Relaxed structures from a DFT study of CH adsorbed on Rh(111) precovered with 4.0 C per nm²

They can include metastable forms and reference structures, such as a clean host or a free molecule. Learned potentials proposed many of the starting structures, and made any amorphous part.

A slab (C4Rh64), relaxed in rev-vdW-DF2 with the first 32 atoms held:
68
Lattice="10.7803 0 0 -5.3901 9.336 0 0 0 22.5" pbc="T T F"
Rh 0 1.556 6
Rh 2.695 1.556 6
Rh 5.39 1.556 6
Rh 8.085 1.556 6
Rh -1.347 3.89 6
Rh 1.347 3.89 6
Rh 4.043 3.89 6
Rh 6.738 3.89 6
Rh -2.695 6.224 6
Rh 0 6.224 6
Rh 2.695 6.224 6
Rh 5.39 6.224 6
Rh -4.043 8.558 6
Rh -1.348 8.558 6
Rh 1.348 8.558 6
Rh 4.043 8.558 6
Rh 1.347 0.778 8.2
Rh 4.043 0.778 8.2
Rh 6.738 0.778 8.2
Rh 9.433 0.778 8.2
Rh 0 3.112 8.2
Rh 2.695 3.112 8.2
Rh 5.39 3.112 8.2
Rh 8.085 3.112 8.2
Rh -1.347 5.446 8.2
Rh 1.347 5.446 8.2
Rh 4.043 5.446 8.2
Rh 6.738 5.446 8.2
Rh -2.695 7.78 8.2
Rh 0 7.78 8.2
Rh 2.695 7.78 8.2
Rh 5.39 7.78 8.2
Rh 2.7 -0.001 10.37
Rh 8.09 -0.001 10.37
Rh 1.343 2.346 10.382
Rh 4.037 2.337 10.352
Rh 6.733 2.346 10.382
Rh 9.427 2.337 10.352
Rh -2.69 4.667 10.37
Rh -0.002 4.665 10.37
Rh 2.7 4.668 10.37
Rh 5.389 4.665 10.37
Rh -4.047 7.014 10.382
Rh -1.353 7.005 10.352
Rh 1.343 7.014 10.382
Rh 4.037 7.005 10.352
Rh -0.002 9.333 10.37
Rh 5.388 9.333 10.37
Rh 1.342 3.923 12.534
Rh 6.732 3.923 12.534
Rh -4.048 8.591 12.534
Rh 1.341 8.591 12.534
Rh 0.043 1.524 12.616
Rh 2.634 1.527 12.617
Rh 5.432 1.524 12.616
Rh 8.023 1.526 12.617
Rh -1.353 3.931 12.606
Rh 4.037 3.933 12.606
Rh -2.757 6.195 12.617
Rh 0.042 6.192 12.616
Rh 2.633 6.195 12.617
Rh 5.433 6.192 12.616
Rh -1.353 8.6 12.606
Rh 4.038 8.6 12.605
C 4.034 2.338 13.601
C 9.423 2.335 13.601
C -1.356 7.005 13.601
C 4.034 7.005 13.6

A slab (C4Rh64), relaxed in rev-vdW-DF2 with the first 32 atoms held:
68
Lattice="10.7803 0 0 -5.3901 9.336 0 0 0 22.5" pbc="T T F"
Rh 0 1.556 6
Rh 2.695 1.556 6
Rh 5.39 1.556 6
Rh 8.085 1.556 6
Rh -1.347 3.89 6
Rh 1.347 3.89 6
Rh 4.043 3.89 6
Rh 6.738 3.89 6
Rh -2.695 6.224 6
Rh 0 6.224 6
Rh 2.695 6.224 6
Rh 5.39 6.224 6
Rh -4.043 8.558 6
Rh -1.348 8.558 6
Rh 1.348 8.558 6
Rh 4.043 8.558 6
Rh 1.347 0.778 8.2
Rh 4.043 0.778 8.2
Rh 6.738 0.778 8.2
Rh 9.433 0.778 8.2
Rh 0 3.112 8.2
Rh 2.695 3.112 8.2
Rh 5.39 3.112 8.2
Rh 8.085 3.112 8.2
Rh -1.347 5.446 8.2
Rh 1.347 5.446 8.2
Rh 4.043 5.446 8.2
Rh 6.738 5.446 8.2
Rh -2.695 7.78 8.2
Rh 0 7.78 8.2
Rh 2.695 7.78 8.2
Rh 5.39 7.78 8.2
Rh 5.387 0.004 10.349
Rh 6.727 7.006 10.349
Rh 2.7 0 10.371
Rh 8.079 0 10.369
Rh 1.353 2.328 10.37
Rh 4.035 2.334 10.381
Rh 6.732 2.328 10.364
Rh 9.426 2.331 10.366
Rh 0.004 4.668 10.359
Rh 2.693 4.673 10.354
Rh 5.386 4.675 10.376
Rh 8.071 4.672 10.364
Rh -1.346 7.008 10.366
Rh 1.344 7.002 10.382
Rh 4.05 6.999 10.377
Rh 5.382 9.33 10.371
Rh 2.658 1.554 12.533
Rh -1.364 3.926 12.538
Rh 6.751 3.856 12.542
Rh -0.028 6.197 12.524
Rh 5.393 1.627 12.609
Rh 1.266 3.861 12.601
Rh 4.091 3.872 12.611
Rh -2.631 6.178 12.605
Rh 5.36 6.209 12.605
Rh 2.686 6.287 12.622
Rh -1.388 8.541 12.598
Rh 1.364 8.531 12.603
Rh -4.029 8.623 12.606
Rh 0.049 1.59 12.672
Rh 8.059 1.616 12.665
Rh 4.014 8.533 12.664
C 5.375 0.005 13.599
C 2.672 4.653 13.584
C -4.018 7.013 13.581
C 9.419 0.802 13.668

A slab (C4Rh64), relaxed in rev-vdW-DF2 with the first 32 atoms held:
68
Lattice="10.7803 0 0 -5.3901 9.336 0 0 0 22.5" pbc="T T F"
Rh 0 1.556 6
Rh 2.695 1.556 6
Rh 5.39 1.556 6
Rh 8.085 1.556 6
Rh -1.347 3.89 6
Rh 1.347 3.89 6
Rh 4.043 3.89 6
Rh 6.738 3.89 6
Rh -2.695 6.224 6
Rh 0 6.224 6
Rh 2.695 6.224 6
Rh 5.39 6.224 6
Rh -4.043 8.558 6
Rh -1.348 8.558 6
Rh 1.348 8.558 6
Rh 4.043 8.558 6
Rh 1.347 0.778 8.2
Rh 4.043 0.778 8.2
Rh 6.738 0.778 8.2
Rh 9.433 0.778 8.2
Rh 0 3.112 8.2
Rh 2.695 3.112 8.2
Rh 5.39 3.112 8.2
Rh 8.085 3.112 8.2
Rh -1.347 5.446 8.2
Rh 1.347 5.446 8.2
Rh 4.043 5.446 8.2
Rh 6.738 5.446 8.2
Rh -2.695 7.78 8.2
Rh 0 7.78 8.2
Rh 2.695 7.78 8.2
Rh 5.39 7.78 8.2
Rh 2.691 0.009 10.377
Rh 5.383 0.004 10.355
Rh 8.082 0.009 10.377
Rh 10.773 0.004 10.355
Rh 1.359 2.327 10.375
Rh 4.034 2.333 10.377
Rh 6.749 2.327 10.375
Rh 9.424 2.333 10.377
Rh -0.004 4.676 10.377
Rh 2.688 4.672 10.355
Rh 5.386 4.676 10.377
Rh 8.078 4.672 10.355
Rh -1.336 6.995 10.375
Rh 1.338 7.001 10.377
Rh 4.054 6.995 10.375
Rh 6.728 7.001 10.377
Rh 2.686 1.561 12.519
Rh 8.077 1.561 12.519
Rh -0.009 6.229 12.519
Rh 5.382 6.229 12.519
Rh -0.007 1.613 12.616
Rh 5.383 1.613 12.616
Rh -1.314 3.871 12.618
Rh 1.295 3.868 12.616
Rh 4.076 3.871 12.618
Rh 6.685 3.867 12.616
Rh -2.702 6.281 12.616
Rh 2.688 6.281 12.616
Rh -4.01 8.539 12.618
Rh -1.401 8.536 12.616
Rh 1.381 8.539 12.618
Rh 3.99 8.536 12.616
C 5.38 0.005 13.619
C 10.771 0.006 13.62
C 2.686 4.674 13.619
C 8.075 4.673 13.619

A slab (C4Rh64), relaxed in rev-vdW-DF2 with the first 32 atoms held:
68
Lattice="10.7803 0 0 -5.3901 9.336 0 0 0 22.5" pbc="T T F"
Rh 0 1.556 6
Rh 2.695 1.556 6
Rh 5.39 1.556 6
Rh 8.085 1.556 6
Rh -1.347 3.89 6
Rh 1.347 3.89 6
Rh 4.043 3.89 6
Rh 6.738 3.89 6
Rh -2.695 6.224 6
Rh 0 6.224 6
Rh 2.695 6.224 6
Rh 5.39 6.224 6
Rh -4.043 8.558 6
Rh -1.348 8.558 6
Rh 1.348 8.558 6
Rh 4.043 8.558 6
Rh 1.347 0.778 8.2
Rh 4.043 0.778 8.2
Rh 6.738 0.778 8.2
Rh 9.433 0.778 8.2
Rh 0 3.112 8.2
Rh 2.695 3.112 8.2
Rh 5.39 3.112 8.2
Rh 8.085 3.112 8.2
Rh -1.347 5.446 8.2
Rh 1.347 5.446 8.2
Rh 4.043 5.446 8.2
Rh 6.738 5.446 8.2
Rh -2.695 7.78 8.2
Rh 0 7.78 8.2
Rh 2.695 7.78 8.2
Rh 5.39 7.78 8.2
Rh -4.047 7.011 10.349
Rh 0.003 0 10.386
Rh 2.691 -0.001 10.386
Rh 5.391 0.002 10.357
Rh 8.078 0 10.355
Rh -1.34 2.329 10.372
Rh 1.343 2.332 10.351
Rh 4.03 2.329 10.367
Rh 6.735 2.317 10.373
Rh -0.005 4.669 10.362
Rh 2.692 4.667 10.366
Rh 5.393 4.672 10.365
Rh 8.078 4.672 10.362
Rh -1.347 7.013 10.371
Rh 1.347 7.026 10.393
Rh 4.038 7.013 10.369
Rh -1.387 3.927 12.535
Rh 4.064 3.929 12.536
Rh 6.729 3.884 12.543
Rh 0.005 6.195 12.543
Rh 2.679 6.194 12.545
Rh -0.041 1.558 12.613
Rh 2.719 1.561 12.607
Rh 5.36 1.659 12.608
Rh 8.097 1.656 12.608
Rh 1.339 3.981 12.604
Rh -2.63 6.179 12.613
Rh 5.319 6.182 12.612
Rh -1.394 8.532 12.595
Rh 4.077 8.53 12.596
Rh -4.047 8.575 12.618
Rh 1.346 8.541 12.731
C 5.247 0.089 13.633
C 8.224 0.093 13.639
C 1.339 2.378 13.598
C 6.735 6.96 13.596

A slab (C5HRh64), relaxed in rev-vdW-DF2 with the first 32 atoms held:
70
Lattice="10.7803 0 0 -5.3901 9.336 0 0 0 22.5" pbc="T T F"
Rh 0 1.556 6
Rh 2.695 1.556 6
Rh 5.39 1.556 6
Rh 8.085 1.556 6
Rh -1.347 3.89 6
Rh 1.347 3.89 6
Rh 4.043 3.89 6
Rh 6.738 3.89 6
Rh -2.695 6.224 6
Rh 0 6.224 6
Rh 2.695 6.224 6
Rh 5.39 6.224 6
Rh -4.043 8.558 6
Rh -1.348 8.558 6
Rh 1.348 8.558 6
Rh 4.043 8.558 6
Rh 1.347 0.778 8.2
Rh 4.043 0.778 8.2
Rh 6.738 0.778 8.2
Rh 9.433 0.778 8.2
Rh 0 3.112 8.2
Rh 2.695 3.112 8.2
Rh 5.39 3.112 8.2
Rh 8.085 3.112 8.2
Rh -1.347 5.446 8.2
Rh 1.347 5.446 8.2
Rh 4.043 5.446 8.2
Rh 6.738 5.446 8.2
Rh -2.695 7.78 8.2
Rh 0 7.78 8.2
Rh 2.695 7.78 8.2
Rh 5.39 7.78 8.2
Rh 5.39 0.007 10.348
Rh 10.773 0.007 10.347
Rh 2.691 0.016 10.38
Rh 8.084 0.001 10.36
Rh -1.349 2.335 10.386
Rh 1.342 2.334 10.369
Rh 4.05 2.334 10.369
Rh 6.741 2.333 10.383
Rh -0.004 4.671 10.35
Rh 2.693 4.682 10.381
Rh 5.386 4.672 10.35
Rh 8.082 4.67 10.404
Rh -4.04 6.998 10.365
Rh -1.344 6.999 10.364
Rh 1.348 7.002 10.371
Rh 4.051 7.003 10.373
Rh 2.691 1.599 12.528
Rh -2.701 6.295 12.533
Rh 2.691 6.266 12.537
Rh 0.03 1.583 12.611
Rh 5.357 1.588 12.607
Rh 8.082 1.574 12.63
Rh 1.388 3.866 12.616
Rh 3.986 3.869 12.617
Rh -0.003 6.273 12.602
Rh 5.391 6.269 12.605
Rh -4 8.53 12.616
Rh -1.409 8.531 12.615
Rh 1.394 8.543 12.603
Rh 3.982 8.54 12.611
Rh -1.384 3.886 12.749
Rh 6.759 3.887 12.752
C 5.379 0.004 13.607
C 10.773 0.002 13.615
C 0.083 4.735 13.659
C 5.289 4.733 13.666
C 8.076 3 13.942
H 8.074 2.934 15.04

A slab (C5HRh64), relaxed in rev-vdW-DF2 with the first 32 atoms held:
70
Lattice="10.7803 0 0 -5.3901 9.336 0 0 0 22.5" pbc="T T F"
Rh 0 1.556 6
Rh 2.695 1.556 6
Rh 5.39 1.556 6
Rh 8.085 1.556 6
Rh -1.347 3.89 6
Rh 1.347 3.89 6
Rh 4.043 3.89 6
Rh 6.738 3.89 6
Rh -2.695 6.224 6
Rh 0 6.224 6
Rh 2.695 6.224 6
Rh 5.39 6.224 6
Rh -4.043 8.558 6
Rh -1.348 8.558 6
Rh 1.348 8.558 6
Rh 4.043 8.558 6
Rh 1.347 0.778 8.2
Rh 4.043 0.778 8.2
Rh 6.738 0.778 8.2
Rh 9.433 0.778 8.2
Rh 0 3.112 8.2
Rh 2.695 3.112 8.2
Rh 5.39 3.112 8.2
Rh 8.085 3.112 8.2
Rh -1.347 5.446 8.2
Rh 1.347 5.446 8.2
Rh 4.043 5.446 8.2
Rh 6.738 5.446 8.2
Rh -2.695 7.78 8.2
Rh 0 7.78 8.2
Rh 2.695 7.78 8.2
Rh 5.39 7.78 8.2
Rh 1.34 2.338 10.347
Rh -4.041 7.005 10.345
Rh 2.694 0.002 10.371
Rh -1.348 2.341 10.371
Rh 4.027 2.335 10.365
Rh 6.739 2.331 10.365
Rh -2.696 4.678 10.368
Rh 0.006 4.666 10.373
Rh 2.691 4.666 10.377
Rh 5.395 4.672 10.36
Rh -1.335 7.011 10.379
Rh 1.341 7.006 10.352
Rh 4.04 7.012 10.378
Rh 0 9.333 10.354
Rh 2.689 9.331 10.381
Rh 5.391 9.329 10.375
Rh 4.09 3.903 12.546
Rh 4.015 8.587 12.54
Rh -0.053 1.508 12.607
Rh 2.725 1.548 12.6
Rh 5.345 1.608 12.621
Rh 1.343 3.928 12.602
Rh -2.659 6.232 12.608
Rh -0.047 6.178 12.626
Rh 2.752 6.187 12.605
Rh 5.341 6.187 12.606
Rh -4.052 8.596 12.602
Rh -1.368 8.579 12.614
Rh 8.094 1.506 12.67
Rh -1.345 3.929 12.663
Rh 6.687 3.885 12.656
Rh 1.334 8.599 12.713
C 1.323 2.323 13.598
C 1.371 6.9 13.642
C 6.726 7.011 13.615
C 8.067 3.106 13.68
C 5.277 0.099 13.837
H 5.227 0.098 14.938

A slab (C5HRh64), relaxed in rev-vdW-DF2 with the first 32 atoms held:
70
Lattice="10.7803 0 0 -5.3901 9.336 0 0 0 22.5" pbc="T T F"
Rh 0 1.556 6
Rh 2.695 1.556 6
Rh 5.39 1.556 6
Rh 8.085 1.556 6
Rh -1.347 3.89 6
Rh 1.347 3.89 6
Rh 4.043 3.89 6
Rh 6.738 3.89 6
Rh -2.695 6.224 6
Rh 0 6.224 6
Rh 2.695 6.224 6
Rh 5.39 6.224 6
Rh -4.043 8.558 6
Rh -1.348 8.558 6
Rh 1.348 8.558 6
Rh 4.043 8.558 6
Rh 1.347 0.778 8.2
Rh 4.043 0.778 8.2
Rh 6.738 0.778 8.2
Rh 9.433 0.778 8.2
Rh 0 3.112 8.2
Rh 2.695 3.112 8.2
Rh 5.39 3.112 8.2
Rh 8.085 3.112 8.2
Rh -1.347 5.446 8.2
Rh 1.347 5.446 8.2
Rh 4.043 5.446 8.2
Rh 6.738 5.446 8.2
Rh -2.695 7.78 8.2
Rh 0 7.78 8.2
Rh 2.695 7.78 8.2
Rh 5.39 7.78 8.2
Rh 5.382 0.01 10.348
Rh 6.74 2.333 10.348
Rh -0.005 4.67 10.344
Rh 2.696 4.66 10.347
Rh 0.01 0.004 10.367
Rh 8.081 0.002 10.367
Rh -1.344 2.343 10.371
Rh 1.337 2.337 10.367
Rh 4.04 2.34 10.375
Rh -2.694 4.665 10.384
Rh 5.4 4.661 10.372
Rh -4.048 7.012 10.358
Rh -1.36 7.003 10.367
Rh 1.348 6.997 10.37
Rh 4.046 7.013 10.371
Rh -2.699 9.332 10.389
Rh 3.99 3.913 12.535
Rh -1.271 8.558 12.537
Rh 5.327 1.5 12.6
Rh 8.123 1.533 12.616
Rh -1.365 3.853 12.594
Rh 1.401 3.89 12.588
Rh 6.719 3.915 12.607
Rh -2.665 6.212 12.595
Rh 2.719 6.225 12.644
Rh 5.33 6.169 12.612
Rh -0.027 6.28 12.612
Rh 1.328 8.519 12.644
Rh 3.964 8.552 12.626
Rh -0.057 1.509 12.654
Rh 2.744 1.587 12.678
Rh -4.043 8.558 12.761
C 6.711 2.319 13.6
C 0.01 4.673 13.598
C 1.35 0.899 13.73
C 6.718 6.856 13.66
C 2.662 7.76 13.872
H 2.667 7.766 14.974

A slab (C4Rh64), relaxed in rev-vdW-DF2 with the first 32 atoms held:
68
Lattice="10.7803 0 0 -5.3901 9.336 0 0 0 22.5" pbc="T T F"
Rh 0 1.556 6
Rh 2.695 1.556 6
Rh 5.39 1.556 6
Rh 8.085 1.556 6
Rh -1.347 3.89 6
Rh 1.347 3.89 6
Rh 4.043 3.89 6
Rh 6.738 3.89 6
Rh -2.695 6.224 6
Rh 0 6.224 6
Rh 2.695 6.224 6
Rh 5.39 6.224 6
Rh -4.043 8.558 6
Rh -1.348 8.558 6
Rh 1.348 8.558 6
Rh 4.043 8.558 6
Rh 1.347 0.778 8.2
Rh 4.043 0.778 8.2
Rh 6.738 0.778 8.2
Rh 9.433 0.778 8.2
Rh 0 3.112 8.2
Rh 2.695 3.112 8.2
Rh 5.39 3.112 8.2
Rh 8.085 3.112 8.2
Rh -1.347 5.446 8.2
Rh 1.347 5.446 8.2
Rh 4.043 5.446 8.2
Rh 6.738 5.446 8.2
Rh -2.695 7.78 8.2
Rh 0 7.78 8.2
Rh 2.695 7.78 8.2
Rh 5.39 7.78 8.2
Rh 2.691 0.013 10.382
Rh 5.386 0.004 10.352
Rh 8.082 0.012 10.382
Rh 10.776 0.004 10.352
Rh -1.342 2.334 10.37
Rh 1.348 2.331 10.37
Rh 4.049 2.333 10.37
Rh 6.738 2.331 10.37
Rh -2.699 4.681 10.381
Rh -0.004 4.671 10.352
Rh 2.691 4.681 10.382
Rh 5.386 4.671 10.352
Rh -1.341 7.002 10.369
Rh 1.346 6.999 10.371
Rh 4.05 7.002 10.37
Rh 6.738 6.999 10.369
Rh 2.691 1.589 12.534
Rh 8.081 1.59 12.535
Rh -2.699 6.257 12.533
Rh 2.691 6.257 12.535
Rh -0.004 1.599 12.605
Rh 5.388 1.598 12.605
Rh -1.408 3.861 12.616
Rh 1.391 3.857 12.616
Rh 3.982 3.86 12.617
Rh 6.782 3.859 12.615
Rh -0.004 6.266 12.605
Rh 5.388 6.266 12.605
Rh -3.998 8.526 12.616
Rh -1.408 8.528 12.617
Rh 1.391 8.525 12.616
Rh 3.983 8.527 12.617
C 5.383 0.003 13.601
C 10.773 0.003 13.6
C -0.007 4.671 13.601
C 5.382 4.671 13.6
